W3GaC2 (P63/mmc)

W3GaC2 was built from Ta3GaC2 (P63/mmc; itself a constructed crystal) by replacing Ta by W.

How was it computed?
Structure relaxed by r2SCAN in the program VASP. Also run on that structure: RPA@r2SCAN (VASP). Relaxed separately: PBEsol (VASP) and the machine-learned potential PET-OMAD-S.

Computing times, on virtual CPUs of a shared Intel Xeon server
Method | k-points | One run
r2SCAN (VASP) | 11×11×2 | not given
r2SCAN (GPAW) | 11×11×2 | 2.1 min on 4 CPUs
PBEsol (VASP) | 11×11×2 | not given
OFR2 (VASP) | 11×11×2 | not given
SCAN (VASP) | 11×11×2 | not given
RPA@r2SCAN (VASP) | n/a | not given
PET-OMAD-S | n/a | under 1 s on 1 CPU
One run is the wall time to compute the 12-atom cell from scratch, at fixed geometry with those k-points, plus any analysis of its bands, orbitals and charges, which differs between methods. The RPA's time for a cell covers about twenty starts of its program, on the primitive cell and several k-meshes, which count as one run.

The formation energy's elemental references include diamond-cubic C. The RPA's numerical error is about 5 meV per atom in a crystal with a clear gap and 15 in one without, or at times three times that, so it doesn't resolve smaller differences. The density of states is a broadened average over interpolated bands, and can be 20% or more from the value at the Fermi level itself.

Where are the atoms?
Hexagonal, P63/mmc (No. 194), with a = 3.065 Å, c = 18.277 Å
C 4f (2/3, 1/3, 0.0707)
Ga 2b (0, 0, 1/4)
W 2a (0, 0, 0), 4f (1/3, 2/3, 0.1334)

What does the calculation predict?
Formation energy (eV/atom): r2SCAN gives 0.173, PBEsol gives 0.105, RPA@r2SCAN gives 0.142, PET-OMAD-S gives 0.079
Volume per atom (Å³): r2SCAN gives 12.39, PBEsol gives 12.23, PET-OMAD-S gives 12.15
Bulk modulus (GPa): PET-OMAD-S gives 239
Density of states within 0.4 eV of E_F (states/eV per atom): r2SCAN gives 0.59, PBEsol gives 0.60

It has no band gap in r2SCAN, and the states at the Fermi level are mainly W d.

What is known of its stability?
At 0 K, PET-OMAD-S finds it unstable, with imaginary vibration in a supercell of 48 atoms (down to 88i cm⁻¹). In r2SCAN it is unstable against its elements.